Relaxed surfaces of W2PdNi7 (C2/m)

Miller indices refer to the conventional cell with roughly a = 11.6 Å, b = 7.2 Å, c = 5.8 Å, beta = 90.2°. A slab's termination, or an adsorbate's site, needn't be the most stable one. Unless it was free, the lattice is the bulk crystal's, which may come from another functional.

A (111) slab with Ni13Pd7 beyond the crystal's formula (Ni34Pd10W6), relaxed in r2SCAN:
50
Lattice="6.7612 0 0 -3.1022 8.4147 0 0 0 23.1382" pbc="T T F"
Pd 3.873 0.518 7.303
Pd 1.855 2.177 7.411
Pd -0.182 3.832 7.398
Pd 0.294 6.388 7.426
Ni 6.261 1.265 7.501
Ni 4.226 3.069 7.499
Ni 2.323 4.719 7.5
Ni 4.608 5.553 7.506
Ni 2.762 7.196 7.489
Ni -1.733 8.04 7.555
W 5.274 0.195 9.443
Ni 0.923 1.027 9.526
Ni 5.723 2.691 9.531
Ni 1.369 3.528 9.508
W 3.733 4.379 9.492
Ni -0.688 5.234 9.507
Ni 1.813 6.11 9.494
Ni 4.171 6.899 9.511
Ni -0.231 7.788 9.544
Ni 3.344 1.857 9.55
Pd 0.871 4.934 11.532
Ni 2.412 0.721 11.574
Ni 4.754 1.582 11.55
W 0.416 2.388 11.569
Ni 2.84 3.194 11.588
Ni 5.182 4.054 11.564
Ni 3.276 5.696 11.577
W -1.135 6.595 11.569
Ni 1.216 7.495 11.562
Pd 3.62 8.256 11.606
W 3.861 0.396 13.646
Ni 6.225 1.248 13.63
Ni 1.871 2.084 13.608
Ni 4.25 2.918 13.588
Ni -0.09 3.748 13.613
Ni 4.723 5.402 13.594
Ni 0.321 6.291 13.627
Ni 2.679 7.08 13.644
Ni -1.581 7.956 13.631
W 2.319 4.581 13.695
Ni 5.271 0.057 15.638
Ni 3.368 1.706 15.639
Ni 1.333 3.511 15.637
Ni -0.536 5.15 15.583
Ni 1.729 5.994 15.649
Ni -0.116 7.638 15.632
Pd 1.015 0.944 15.74
Pd 5.738 2.598 15.727
Pd 4.198 6.803 15.712
Pd 3.721 4.258 15.835

A (111) slab with Ni19Pd11 beyond the crystal's formula (Ni68Pd18W14), relaxed in r2SCAN:
100
Lattice="8.9683 0 0 -4.2908 12.6877 0 0 0 23.1382" pbc="T T F"
Pd 3.861 8.892 7.242
Pd 1.49 2.508 7.305
Pd -0.679 11.476 7.347
Pd -0.732 3.842 7.427
Pd 3.743 3.837 7.417
Pd 6 5.172 7.39
Pd 1.597 10.191 7.414
Ni 5.956 0.09 7.499
Ni 8.147 1.232 7.49
Ni 3.752 1.286 7.488
Ni 5.965 2.509 7.499
Ni -0.682 6.442 7.494
Ni 3.714 6.389 7.496
Ni 1.514 7.591 7.484
Ni 6.1 7.678 7.455
Ni -0.717 8.873 7.463
Ni 3.898 11.483 7.53
Ni -2.94 12.675 7.471
Ni 1.52 5.186 7.557
W -2.898 10.172 7.612
W 3.013 7.663 9.436
Ni 2.881 0.037 9.518
Ni 7.367 0.03 9.499
W 0.695 1.337 9.456
W 5.151 1.315 9.49
Ni 7.445 2.519 9.495
Ni 2.933 2.557 9.549
Ni 5.189 3.842 9.505
Ni 0.764 3.865 9.546
Ni 2.991 5.117 9.525
Ni -1.48 5.167 9.503
Ni 0.734 6.382 9.505
Ni 5.223 6.398 9.515
W -1.466 7.651 9.485
Ni 0.801 8.874 9.477
Ni 5.278 8.924 9.53
Ni -1.461 10.181 9.505
Ni 3.087 10.184 9.532
Ni -3.651 11.447 9.532
Ni 0.856 11.511 9.488
Ni 4.358 0.071 11.549
Pd 6.668 3.821 11.539
Pd 0.045 10.162 11.531
Pd 8.825 0.093 11.607
Ni 2.181 1.333 11.551
Ni 6.549 1.303 11.577
Ni -0.016 2.608 11.565
Ni 4.361 2.583 11.586
Ni 2.185 3.83 11.583
W -0.049 5.127 11.569
W 4.435 5.127 11.569
Pd 2.202 6.433 11.599
Ni 6.685 6.425 11.555
Ni -0.082 7.646 11.573
Ni 4.509 7.672 11.552
Ni -2.279 8.922 11.587
Ni 2.321 8.951 11.561
Ni 4.513 10.183 11.589
W -2.194 11.471 11.569
W 2.29 11.471 11.569
Ni 1.363 0.074 13.633
Ni 5.783 0.07 13.606
Ni 3.592 1.331 13.608
Ni -0.832 3.872 13.633
Ni 3.647 3.857 13.623
Ni 1.382 5.088 13.635
Ni 5.879 5.137 13.614
Ni -0.862 6.39 13.592
Ni 3.681 6.413 13.634
Ni 1.425 7.735 13.644
Ni 5.938 7.698 13.589
W 3.719 8.94 13.648
Ni -2.979 10.218 13.62
Ni 1.503 10.224 13.639
Ni 3.724 11.432 13.65
Ni -0.738 11.495 13.606
Ni 8.07 1.381 13.661
W 1.368 2.604 13.653
W 5.857 2.592 13.702
W -0.793 8.917 13.683
W 2.8 0.082 15.527
Ni 0.584 3.812 15.644
Ni 5.157 3.866 15.642
Ni -1.618 5.069 15.581
Ni 2.906 7.745 15.639
Ni 0.723 9.022 15.648
Ni 5.119 8.968 15.65
Ni 2.914 10.164 15.639
Ni 0.681 11.459 15.608
Pd 7.273 0.063 15.724
Ni 0.619 1.382 15.675
Ni 2.77 2.576 15.683
Ni 7.357 2.663 15.654
Pd 2.871 5.083 15.749
Pd 0.634 6.413 15.711
Pd 5.127 6.418 15.721
Ni -1.449 10.267 15.667
Pd -1.588 7.746 15.833
Pd -3.71 11.466 15.792
Pd 5.01 1.363 15.896

A (111) slab with Ni6Pd4 beyond the crystal's formula (Ni34Pd8W8), relaxed in r2SCAN:
50
Lattice="6.7612 0 0 -3.1022 8.4147 0 0 0 23.1382" pbc="T T F"
Pd 3.862 0.558 7.246
Pd -0.093 3.824 7.333
Pd 0.32 6.402 7.414
Ni -0.471 1.286 7.477
Ni 4.238 3.079 7.453
Ni 2.36 4.688 7.459
Ni 4.625 5.551 7.483
Ni 2.797 7.234 7.487
Ni -1.699 8.113 7.529
W 1.89 2.186 7.607
W 5.284 0.173 9.451
Ni 0.946 1.04 9.531
Ni 3.325 1.875 9.529
Ni 5.718 2.686 9.506
Ni 1.367 3.529 9.497
W 3.758 4.396 9.477
Ni -0.666 5.24 9.482
Ni 1.825 6.102 9.478
Ni 4.192 6.902 9.492
Ni -0.203 7.791 9.534
Ni 5.181 4.06 11.544
Pd 0.868 4.941 11.535
Ni 2.413 0.716 11.595
Ni 4.766 1.581 11.552
W 0.416 2.388 11.569
Ni 2.828 3.195 11.586
Ni 3.27 5.695 11.57
W -1.135 6.595 11.569
Ni 1.222 7.495 11.568
Pd 3.624 8.25 11.603
Ni 6.227 1.247 13.641
Ni 1.875 2.089 13.632
Ni 4.269 2.901 13.609
Ni -0.113 3.736 13.608
Ni 4.695 5.399 13.604
Ni 0.3 6.288 13.646
W 3.836 0.379 13.661
W 2.31 4.602 13.688
Ni 2.666 7.088 13.66
Ni -1.603 7.95 13.657
W 5.704 2.59 15.532
Ni -0.57 5.077 15.609
Ni 5.234 0.088 15.679
Ni 3.356 1.697 15.685
Ni 1.304 3.49 15.661
Ni 1.695 5.957 15.651
Pd 4.171 6.789 15.725
Ni -0.134 7.639 15.655
Pd 0.926 0.951 15.806
Pd 3.732 4.217 15.892

A (111) slab with Ni5Pd5 beyond the crystal's formula (Ni68Pd14W18), relaxed in r2SCAN:
100
Lattice="8.9683 0 0 -4.2908 12.6877 0 0 0 23.1382" pbc="T T F"
Pd 1.524 2.503 7.24
Pd 3.802 8.871 7.178
Pd 5.962 5.105 7.333
Pd -0.618 11.437 7.296
Pd -0.733 3.821 7.416
Ni -0.682 8.834 7.448
Ni 5.977 0.026 7.485
Ni 8.152 1.213 7.476
Ni 3.77 1.282 7.461
Ni 5.923 2.491 7.464
Ni 1.573 5.126 7.513
Ni 3.706 6.345 7.461
Ni -0.679 6.423 7.488
Ni 1.502 7.604 7.452
Ni 6.088 7.644 7.459
Ni 3.849 11.464 7.533
Ni -2.934 12.658 7.478
W 3.739 3.803 7.605
W 1.592 10.145 7.573
W -2.902 10.15 7.584
W 0.68 1.319 9.45
W 3.028 7.652 9.424
Ni 2.877 0.041 9.499
Ni 7.371 0.029 9.503
W 5.161 1.302 9.485
Ni 7.439 2.514 9.475
Ni 2.951 2.568 9.526
Ni 0.765 3.849 9.523
Ni 5.179 3.839 9.499
Ni -1.48 5.148 9.488
Ni 2.987 5.093 9.521
Ni 0.733 6.384 9.481
Ni 5.218 6.385 9.502
W -1.483 7.633 9.486
Ni 0.827 8.885 9.473
Ni 5.274 8.911 9.51
Ni -1.461 10.168 9.48
Ni 3.063 10.186 9.505
Ni -3.646 11.426 9.524
Ni 0.86 11.474 9.479
Ni 4.349 0.079 11.545
Pd 6.677 3.811 11.546
Ni 6.691 6.415 11.548
Ni 4.511 7.673 11.542
Pd 0.035 10.164 11.54
Pd 8.835 0.09 11.598
Ni 2.175 1.325 11.557
Ni 6.547 1.297 11.579
Ni -0.001 2.616 11.553
Ni 4.359 2.581 11.596
Ni 2.179 3.84 11.59
W -0.049 5.127 11.569
W 4.435 5.127 11.569
Pd 2.193 6.444 11.592
Ni -0.097 7.639 11.585
Ni -2.273 8.929 11.582
Ni 2.324 8.958 11.559
Ni 4.522 10.175 11.593
W -2.194 11.471 11.569
W 2.29 11.471 11.569
Ni 5.807 0.068 13.633
Ni 3.596 1.343 13.628
Ni 3.652 3.87 13.636
Ni 5.883 5.162 13.617
Ni -0.863 6.406 13.615
Ni 3.691 6.415 13.639
Ni 5.92 7.687 13.612
Ni -2.975 10.214 13.639
Ni 1.499 10.225 13.636
Ni -0.743 11.517 13.614
Ni 1.363 0.086 13.659
Ni 8.043 1.37 13.665
W 1.385 2.622 13.653
W 5.842 2.602 13.714
Ni -0.831 3.871 13.657
Ni 1.382 5.106 13.65
Ni 1.431 7.74 13.663
W -0.778 8.936 13.688
W 3.71 8.953 13.653
Ni 3.719 11.468 13.659
W 5.131 6.452 15.533
W 2.804 0.104 15.554
W 7.278 0.11 15.565
Ni -1.671 5.128 15.626
Ni 0.731 11.479 15.605
Ni 0.584 1.421 15.69
Ni 2.783 2.611 15.68
Ni 7.368 2.65 15.686
Ni 0.581 3.832 15.65
Ni 5.164 3.909 15.677
Pd 0.635 6.433 15.722
Ni 2.948 7.763 15.675
Ni 0.718 9.042 15.663
Ni 5.1 8.973 15.677
Ni 2.893 10.229 15.653
Ni -1.455 10.284 15.66
Pd 2.908 5.149 15.805
Pd -3.771 11.505 15.842
Pd -1.622 7.752 15.898
Pd 5.068 1.384 15.96

A (111) slab with Ni17Pd3 beyond the crystal's formula (Ni38Pd6W6), relaxed in r2SCAN:
50
Lattice="6.7612 0 0 -3.1022 8.4147 0 0 0 23.1382" pbc="T T F"
Pd 3.804 0.488 7.328
Pd -0.107 3.866 7.423
Ni -0.47 1.281 7.51
Ni 4.213 3.05 7.509
Ni 2.323 4.704 7.521
Ni 4.654 5.561 7.518
Ni 2.728 7.183 7.495
Ni 1.872 2.19 7.581
Ni 0.303 6.397 7.588
Ni -1.716 8.049 7.574
W 5.272 0.195 9.431
Ni 0.93 1.038 9.519
Ni 3.339 1.859 9.544
Ni 5.728 2.696 9.523
Ni 1.382 3.518 9.516
W 3.741 4.378 9.493
Ni -0.674 5.248 9.508
Ni 1.798 6.11 9.49
Ni 4.165 6.896 9.506
Ni -0.229 7.778 9.546
Ni 4.753 1.582 11.545
Pd 0.874 4.935 11.541
Ni 2.409 0.724 11.574
W 0.416 2.388 11.569
Ni 2.841 3.193 11.593
Ni 5.185 4.051 11.564
Ni 3.277 5.693 11.577
W -1.135 6.595 11.569
Ni 1.215 7.498 11.561
Pd 3.618 8.255 11.597
W 3.853 0.397 13.645
Ni 6.212 1.257 13.622
Ni 1.866 2.08 13.616
Ni 4.255 2.917 13.594
Ni -0.098 3.738 13.619
Ni 4.721 5.412 13.592
Ni 0.327 6.294 13.632
Ni 2.693 7.08 13.648
Ni -1.596 7.942 13.63
W 2.321 4.58 13.707
Ni 5.271 0.072 15.617
Ni 3.381 1.725 15.629
Ni 5.722 2.586 15.557
Ni 1.303 3.495 15.629
Ni -0.553 5.142 15.564
Ni 1.764 6.007 15.644
Ni 4.189 6.794 15.55
Ni -0.162 7.629 15.62
Pd 0.939 0.91 15.715
Pd 3.789 4.288 15.81

A (111) slab with Ni25Pd5 beyond the crystal's formula (Ni74Pd12W14), relaxed in r2SCAN:
100
Lattice="8.9683 0 0 -4.2908 12.6877 0 0 0 23.1382" pbc="T T F"
Pd 1.489 2.608 7.335
Pd 3.797 8.915 7.257
Pd 6.004 5.074 7.41
Pd -0.611 11.449 7.374
Ni 1.379 0.011 7.475
Ni 5.964 0.065 7.516
Ni 3.746 1.334 7.504
Ni 8.155 1.289 7.5
Ni 5.958 2.516 7.524
Ni 3.709 6.334 7.501
Ni -0.692 6.382 7.5
Ni 1.5 7.612 7.487
Ni 6.077 7.653 7.452
Ni -0.707 8.855 7.469
Ni 3.882 11.496 7.541
Ni -0.728 3.834 7.592
Ni 3.752 3.821 7.586
Ni 1.518 5.168 7.574
W -2.899 10.171 7.602
Ni 1.604 10.186 7.569
W 3.011 7.657 9.424
Ni 2.89 0.037 9.517
Ni 7.371 0.044 9.502
W 0.7 1.346 9.454
W 5.152 1.311 9.501
Ni 7.452 2.536 9.497
Ni 5.172 3.831 9.515
Ni 2.993 5.103 9.522
Ni -1.475 5.15 9.503
Ni 0.731 6.387 9.5
Ni 5.222 6.385 9.504
W -1.472 7.643 9.473
Ni 0.806 8.887 9.465
Ni 5.274 8.923 9.515
Ni -1.465 10.176 9.499
Ni 3.08 10.189 9.522
Ni -3.645 11.452 9.523
Ni 0.873 11.496 9.492
Ni 2.938 2.565 9.551
Ni 0.751 3.869 9.553
Pd 6.669 3.82 11.546
Ni 6.681 6.425 11.549
Ni 4.509 7.675 11.538
Ni 2.322 8.953 11.55
Pd 0.041 10.159 11.533
Ni 4.355 0.069 11.558
Pd 8.829 0.096 11.605
Ni 2.184 1.333 11.558
Ni 6.548 1.302 11.588
Ni -0.01 2.609 11.574
Ni 4.361 2.579 11.6
Ni 2.189 3.83 11.589
W -0.049 5.127 11.569
W 4.435 5.127 11.569
Pd 2.201 6.435 11.592
Ni -0.088 7.645 11.565
Ni -2.282 8.921 11.58
Ni 4.515 10.186 11.58
W -2.194 11.471 11.569
W 2.29 11.471 11.569
Ni 1.367 0.078 13.639
Ni 5.791 0.065 13.616
Ni 3.597 1.332 13.623
Ni -0.829 3.867 13.638
Ni 3.649 3.87 13.634
Ni 1.377 5.104 13.635
Ni 5.878 5.152 13.616
Ni -0.849 6.386 13.585
Ni 3.698 6.423 13.623
Ni 1.418 7.719 13.641
Ni 5.932 7.69 13.588
W 3.718 8.944 13.637
Ni -2.988 10.217 13.621
Ni 1.499 10.211 13.637
Ni 3.706 11.446 13.646
Ni -0.744 11.491 13.615
Ni 8.064 1.368 13.674
W 1.374 2.612 13.665
W 5.859 2.598 13.714
W -0.798 8.909 13.684
W 2.801 0.084 15.536
Ni 0.63 6.421 15.546
Ni 7.267 0.068 15.569
Ni 0.594 3.873 15.639
Ni 5.161 3.921 15.637
Ni -1.616 5.087 15.564
Ni 5.118 6.433 15.552
Ni 2.913 7.738 15.614
Ni 5.125 8.921 15.634
Ni 0.715 8.966 15.638
Ni 2.907 10.19 15.622
Ni 0.698 11.447 15.597
Ni 0.609 1.4 15.669
Ni 2.794 2.601 15.686
Ni 7.37 2.642 15.652
Pd 2.866 5.181 15.728
Ni -1.477 10.243 15.663
Pd -1.587 7.646 15.803
Pd -3.777 11.493 15.764
Pd 5.073 1.34 15.882

A (111) slab with NiPd15W4 beyond the crystal's formula (Ni22Pd18W10), relaxed in r2SCAN:
50
Lattice="6.7612 0 0 -3.1022 8.4147 0 0 0 23.1382" pbc="T T F"
Pd 3.862 0.486 7.051
Pd 2.721 7.229 7.138
Pd -0.465 1.371 7.163
Pd 4.283 3.011 7.235
Pd 2.332 4.702 7.21
Pd -2.012 5.574 7.214
Pd -0.056 3.904 7.35
Pd -1.622 8.107 7.366
W 1.908 2.197 7.601
W 0.356 6.42 7.602
W 5.282 0.22 9.381
Ni 0.947 1.059 9.513
Ni 3.336 1.869 9.514
Ni 5.722 2.699 9.521
Ni 1.404 3.544 9.516
W 3.783 4.389 9.504
Ni -0.618 5.255 9.51
Ni 1.809 6.132 9.483
Ni 4.162 6.874 9.477
Ni -0.183 7.78 9.52
Ni 4.756 1.563 11.544
Ni 5.196 4.053 11.541
Pd 3.607 8.247 11.542
Ni 2.398 0.723 11.597
W 0.416 2.388 11.569
Ni 2.838 3.213 11.595
Pd 0.885 4.944 11.596
Ni 3.294 5.669 11.581
W -1.135 6.595 11.569
Ni 1.198 7.522 11.557
W 3.811 0.387 13.634
Ni 6.19 1.232 13.622
Ni 1.872 2.077 13.617
Ni 4.258 2.906 13.624
Ni -0.114 3.717 13.626
Ni 4.674 5.411 13.618
Ni -1.652 7.935 13.629
Ni 0.329 6.316 13.661
Ni 2.683 7.058 13.655
W 2.312 4.556 13.758
W 5.686 2.579 15.537
W 4.136 6.771 15.536
Pd 0.888 0.872 15.789
Pd -0.648 5.083 15.772
Pd 5.262 0.073 15.929
Pd 3.311 1.765 15.903
Pd -0.257 7.616 15.924
Pd 1.298 3.404 15.975
Pd 1.77 5.962 16
Pd 3.731 4.289 16.087
